Relaxed structures: Sn(100) on CaF2(111) (fluorite structure)

The metal film is strained to fit the substrate, and the learned potential PET-MAD placed it. DFT then relaxed the substrate's upper half and the film's two nearest planes, with the rest of the film rigid.

The strained film alone (48 Sn atoms), relaxed in r2SCAN+rVV10:
48
Lattice="7.6596 6.6334 0 -5.7447 9.9501 0 0 0 30.7331" pbc="T T F"
Sn -0.407 2.385 16.338
Sn 0.869 13.592 16.335
Sn 0.035 5.438 16.37
Sn 5.216 6.473 16.377
Sn 2.056 7.931 16.406
Sn -1.621 8.056 16.399
Sn -4.743 9.5 16.36
Sn 0.398 10.547 16.364
Sn 2.875 4.53 16.456
Sn 4.391 9.824 16.483
Sn -2.43 11.481 16.458
Sn 3.721 12.772 16.485
Sn 0.069 2.33 19.271
Sn -0.578 5.354 19.275
Sn 5.383 6.945 19.304
Sn 1.769 7.373 19.306
Sn -1.323 8.606 19.305
Sn -4.925 9.044 19.291
Sn 1.024 10.622 19.271
Sn 0.389 13.655 19.268
Sn 3.226 4.578 19.35
Sn -3.486 6.236 19.355
Sn 3.94 9.747 19.355
Sn -2.767 11.406 19.352
Sn -0.17 2.049 22.248
Sn 2.383 4.26 22.248
Sn -0.33 5.642 22.248
Sn 4.936 6.471 22.248
Sn 2.223 7.853 22.248
Sn -1.766 8.13 22.248
Sn -4.479 9.512 22.248
Sn 4.777 10.064 22.248
Sn 0.787 10.341 22.248
Sn -1.926 11.723 22.248
Sn 3.341 12.552 22.248
Sn 0.628 13.934 22.248
Sn 0.468 2.602 25.182
Sn 3.021 4.813 25.182
Sn -0.968 5.089 25.182
Sn -3.681 6.471 25.182
Sn 5.575 7.024 25.182
Sn 1.585 7.3 25.182
Sn -1.128 8.682 25.182
Sn -5.117 8.959 25.182
Sn 4.138 9.511 25.182
Sn 1.426 10.893 25.182
Sn -2.564 11.17 25.182
Sn -0.01 13.381 25.182

The substrate's slab alone (27 Ca and 54 F atoms), relaxed in r2SCAN+rVV10:
81
Lattice="7.6596 6.6334 0 -5.7447 9.9501 0 0 0 30.7331" pbc="T T F"
F 0.005 2.212 5.5
F -1.91 5.528 5.5
F 1.919 5.528 5.5
F 5.749 5.528 5.5
F -3.825 8.845 5.5
F 0.004 8.845 5.5
F 3.834 8.845 5.5
F -1.91 12.162 5.5
F 1.919 12.162 5.5
Ca 0.001 4.42 6.313
Ca 3.831 4.42 6.313
Ca -1.914 7.737 6.313
Ca 1.916 7.737 6.313
Ca 5.746 7.737 6.313
Ca -3.829 11.054 6.313
Ca 0.001 11.054 6.313
Ca 3.831 11.054 6.313
Ca 1.916 14.371 6.313
F -1.913 3.316 7.116
F 1.917 3.316 7.116
F -3.827 6.633 7.116
F 0.002 6.633 7.116
F 3.832 6.633 7.116
F -5.742 9.95 7.116
F -1.912 9.95 7.116
F 1.917 9.95 7.116
F 0.002 13.267 7.116
F 0.001 4.422 8.659
F 3.83 4.422 8.659
F -1.914 7.739 8.659
F 1.916 7.739 8.659
F 5.745 7.739 8.659
F -3.829 11.056 8.659
F 0.001 11.056 8.659
F 3.83 11.056 8.659
F 1.915 14.372 8.659
Ca 0 0 9.454
Ca -1.915 3.317 9.454
Ca 1.915 3.317 9.454
Ca -3.83 6.633 9.454
Ca 0 6.633 9.454
Ca 3.83 6.633 9.454
Ca -1.915 9.95 9.454
Ca 1.915 9.95 9.454
Ca 0 13.267 9.454
F 0 2.211 10.252
F -1.915 5.528 10.252
F 1.915 5.528 10.252
F 5.745 5.528 10.252
F -3.83 8.845 10.252
F 0 8.845 10.252
F 3.83 8.845 10.252
F -1.915 12.161 10.252
F 1.915 12.161 10.252
F 1.913 3.314 11.797
F -0.002 6.631 11.797
F 3.828 6.631 11.797
F 7.658 6.631 11.797
F -1.917 9.947 11.797
F 1.913 9.947 11.797
F 5.743 9.947 11.797
F -0.002 13.264 11.797
F 3.828 13.264 11.797
Ca -0.004 2.21 12.597
Ca -1.919 5.526 12.597
Ca 1.91 5.526 12.597
Ca 5.74 5.526 12.597
Ca -3.834 8.843 12.597
Ca -0.004 8.843 12.597
Ca 3.825 8.843 12.597
Ca -1.919 12.16 12.597
Ca 1.91 12.16 12.597
F -0.004 4.42 13.413
F 3.826 4.42 13.413
F -1.919 7.736 13.413
F 1.911 7.736 13.413
F 5.741 7.736 13.413
F -3.833 11.053 13.413
F -0.004 11.053 13.413
F 3.826 11.053 13.413
F 1.911 14.37 13.413

The strained film alone (48 Sn atoms), relaxed in r2SCAN+rVV10:
48
Lattice="7.6596 6.6334 0 -5.7447 9.9501 0 0 0 30.7331" pbc="T T F"
Sn 0.021 2.291 15.703
Sn 2.574 4.502 15.703
Sn -0.524 5.4 15.703
Sn 5.127 6.714 15.703
Sn 2.029 7.612 15.703
Sn -1.575 8.372 15.703
Sn -4.673 9.27 15.703
Sn 4.582 9.823 15.703
Sn 0.979 10.583 15.703
Sn -2.12 11.481 15.703
Sn 3.532 12.794 15.703
Sn 0.433 13.692 15.703
Sn 0.328 2.388 18.622
Sn 2.881 4.6 18.622
Sn -0.834 5.302 18.622
Sn 5.434 6.811 18.622
Sn 1.719 7.513 18.622
Sn -1.268 8.469 18.622
Sn -4.983 9.171 18.622
Sn 4.273 9.724 18.622
Sn 1.285 10.68 18.622
Sn -2.43 11.382 18.622
Sn 3.838 12.891 18.622
Sn 0.124 13.593 18.622
Sn -0.177 2.044 21.557
Sn 2.376 4.255 21.557
Sn -0.336 5.637 21.557
Sn 4.93 6.466 21.557
Sn 2.217 7.848 21.557
Sn -1.773 8.124 21.557
Sn -4.485 9.506 21.557
Sn 4.77 10.059 21.557
Sn 0.781 10.335 21.557
Sn -1.932 11.717 21.557
Sn 3.334 12.546 21.557
Sn 0.621 13.928 21.557
Sn 0.461 2.596 24.491
Sn 3.015 4.808 24.491
Sn -0.975 5.084 24.491
Sn -3.688 6.466 24.491
Sn 5.568 7.019 24.491
Sn 1.579 7.295 24.491
Sn -1.134 8.677 24.491
Sn -5.124 8.953 24.491
Sn 4.132 9.506 24.491
Sn 1.419 10.888 24.491
Sn -2.57 11.165 24.491
Sn -0.017 13.376 24.491
